Relaxed surfaces of InGa3N4 (Pmn21)

Miller indices refer to the conventional cell with roughly a = 6.5 Å, b = 5.7 Å, c = 5.3 Å. A slab's termination, or an adsorbate's site, needn't be the most stable one. Unless it was free, the lattice is the bulk crystal's, which may come from another functional.

A (010) slab (12 Ga, 4 In and 16 N atoms), relaxed in r2SCAN:
32
Lattice="5.3133 0 0 0 6.5456 0 0 0 23.862" pbc="T T F"
N 3.133 0 7.19
In 5.188 0 7.315
N 3.377 3.273 7.384
Ga 5.176 3.273 7.622
Ga 2.689 1.636 8.082
Ga 2.689 4.909 8.082
N 0.739 1.716 8.209
N 0.739 4.83 8.209
N 3.377 1.528 9.98
N 3.377 5.018 9.98
Ga 0.001 1.621 10.072
Ga 0.001 4.925 10.072
N 0.723 0 10.851
Ga 2.679 0 10.914
N 0.513 3.273 11.016
In 2.685 3.273 10.963
N 3.17 0 12.846
In 0.029 0 12.899
Ga 0.022 3.273 12.948
N 3.38 3.273 13.011
Ga 2.657 1.652 13.79
Ga 2.657 4.893 13.79
N 0.72 1.745 13.882
N 0.72 4.8 13.882
N 3.395 1.557 15.652
N 3.395 4.989 15.652
Ga 0.033 1.637 15.78
Ga 0.033 4.909 15.78
Ga 2.519 0 16.24
N 0.72 0 16.478
In 2.531 3.273 16.547
N 0.476 3.273 16.672

A (010) slab (12 Ga, 4 In and 16 N atoms), relaxed in r2SCAN:
32
Lattice="5.3133 0 0 0 6.5456 0 0 0 23.9018" pbc="T T F"
N 3.387 1.539 7.207
N 3.387 5.007 7.207
Ga 5.166 1.611 7.507
Ga 5.166 4.934 7.507
N 0.746 0 8.002
Ga 2.698 0 8.024
In 2.679 3.273 8.085
N 0.537 3.273 8.201
N 3.156 0 10.027
In 0.005 0 10.109
N 3.366 3.273 10.207
Ga 5.303 3.273 10.168
Ga 2.677 1.634 10.997
Ga 2.677 4.911 10.997
N 0.724 1.744 11.071
N 0.724 4.801 11.071
N 3.381 1.528 12.831
N 3.381 5.017 12.831
Ga 0.02 1.638 12.905
Ga 0.02 4.907 12.905
N 0.709 0 13.695
Ga 2.646 0 13.734
In 2.661 3.273 13.793
N 0.499 3.273 13.875
N 3.194 0 15.7
In 0.022 0 15.817
Ga 0.041 3.273 15.878
N 3.403 3.273 15.9
Ga 2.509 1.661 16.395
Ga 2.509 4.884 16.395
N 0.73 1.734 16.694
N 0.73 4.812 16.694

A (100) slab (12 Ga, 4 In and 16 N atoms), relaxed in r2SCAN with the first 16 atoms held:
32
Lattice="5.3133 0 0 0 5.6638 0 0 0 25.9" pbc="T T F"
In 0.006 0.928 10.443
N 3.148 0.903 10.443
N 0.701 4.563 10.443
Ga 2.653 4.661 10.443
N 3.363 3.715 11.974
Ga 2.655 1.907 12.075
Ga 5.311 3.756 12.083
N 0.706 1.949 12.184
Ga 5.31 1.003 13.716
N 3.357 1.101 13.716
In 2.663 4.736 13.716
N 0.492 4.761 13.716
N 0.706 1.949 15.247
Ga 5.311 3.756 15.348
Ga 2.655 1.907 15.356
N 3.363 3.715 15.457
N 3.379 1.095 7.189
N 0.503 4.751 7.193
In 2.571 4.842 7.235
Ga 5.181 0.823 7.407
N 0.722 1.963 8.667
Ga 2.668 1.91 8.774
Ga 5.311 3.756 8.767
N 3.364 3.714 8.882
In 0.02 0.904 17.047
N 3.169 0.901 16.993
N 0.726 4.568 16.987
Ga 2.679 4.675 17.044
Ga 2.535 2.097 18.39
Ga 5.22 3.54 18.394
N 3.403 3.729 18.551
N 0.746 1.935 18.763

A (110) slab (18 Ga, 6 In and 24 N atoms), relaxed in r2SCAN with the first 16 atoms held:
48
Lattice="5.3133 0 0 0 8.6558 0 0 0 26.4858" pbc="T T F"
Ga 2.655 4.964 11.453
N 0.706 4.908 11.556
Ga 5.31 3.131 11.842
N 3.357 3.195 11.917
N 0.701 7.935 12.393
Ga 2.653 8 12.467
N 3.363 6.223 12.754
Ga 5.311 6.167 12.857
Ga 2.655 2.482 13.6
N 0.706 2.592 13.56
In 0.006 0.607 13.927
N 3.148 0.591 13.908
N 0.492 5.59 14.684
In 2.663 5.574 14.665
N 3.363 3.589 15.033
Ga 5.311 3.699 14.993
N 0.729 1.228 7.214
Ga 2.538 1.088 7.438
N 3.388 8.107 7.644
Ga 5.203 8.345 7.775
N 0.713 4.237 8.146
Ga 0.024 2.519 8.445
N 3.383 2.537 8.395
Ga 2.505 4.212 8.431
Ga 2.658 7.402 9.274
N 0.717 7.536 9.286
In 0.008 5.549 9.598
N 3.169 5.539 9.629
N 0.482 1.882 10.389
In 2.659 1.853 10.401
Ga 0 0.005 10.731
N 3.36 8.525 10.743
Ga 2.658 0.015 15.738
N 0.703 8.614 15.837
Ga 5.299 6.838 16.107
N 3.348 6.909 16.201
N 0.708 3.004 16.689
Ga 2.661 3.077 16.778
Ga 5.304 1.249 17.141
N 3.355 1.291 17.058
N 0.716 6.285 17.902
Ga 2.674 6.162 17.969
N 3.138 4.317 18.147
In 5.206 4.341 18.123
In 2.545 0.5 18.887
N 0.481 0.709 18.937
Ga 5.152 7.609 18.987
N 3.381 7.308 19.346

A (120) slab (24 Ga, 8 In and 32 N atoms), relaxed in r2SCAN:
64
Lattice="5.3133 0 0 0 14.2638 0 0 0 24.1956" pbc="T T F"
N 3.396 1.143 7.245
Ga 5.205 1.339 7.44
N 0.744 2.973 7.4
Ga 2.559 2.767 7.572
N 3.393 6.722 7.733
Ga 5.191 6.934 8.016
N 0.512 8.695 8.048
In 2.584 8.601 8.059
N 3.141 12.336 8.405
In 5.208 12.403 8.517
N 0.732 0.083 8.61
Ga 2.686 14.192 8.566
N 3.378 3.853 8.928
Ga 0.015 3.801 8.964
N 0.721 5.601 9.104
Ga 2.67 5.643 9.131
Ga 0.012 9.422 9.771
N 3.375 9.47 9.855
Ga 2.674 11.293 9.942
N 0.727 11.196 10.041
N 3.371 0.636 10.336
Ga 0.007 0.759 10.363
In 2.683 2.644 10.598
N 0.503 2.662 10.588
In 0.019 6.379 11.013
N 3.16 6.357 10.953
Ga 2.671 8.258 11.242
N 0.722 8.385 11.263
N 3.38 12.092 11.595
Ga 0.01 11.999 11.682
N 0.72 13.828 11.735
Ga 2.68 13.878 11.829
Ga 0.023 3.39 12.367
N 3.377 3.439 12.461
Ga 2.667 5.268 12.514
N 0.723 5.176 12.601
N 3.378 8.882 12.932
Ga 0.014 9.01 12.953
N 0.503 10.911 13.243
In 2.675 10.888 13.183
N 3.16 0.341 13.607
In 0.027 0.36 13.598
Ga 2.664 2.245 13.832
N 0.714 2.368 13.859
N 3.384 6.071 14.154
Ga 0.018 5.975 14.254
N 0.719 7.798 14.341
Ga 2.669 7.846 14.425
Ga 0.013 11.625 15.065
N 3.378 11.666 15.092
Ga 2.671 13.467 15.231
N 0.721 13.414 15.268
N 3.389 2.921 15.585
Ga 0.03 3.076 15.629
In 2.551 4.865 15.679
N 0.484 4.931 15.791
N 3.168 8.573 16.147
In 5.24 8.667 16.137
Ga 2.535 10.334 16.18
N 0.737 10.545 16.463
Ga 5.216 0.237 16.623
N 3.401 0.031 16.796
Ga 2.548 1.664 16.756
N 0.739 1.86 16.95
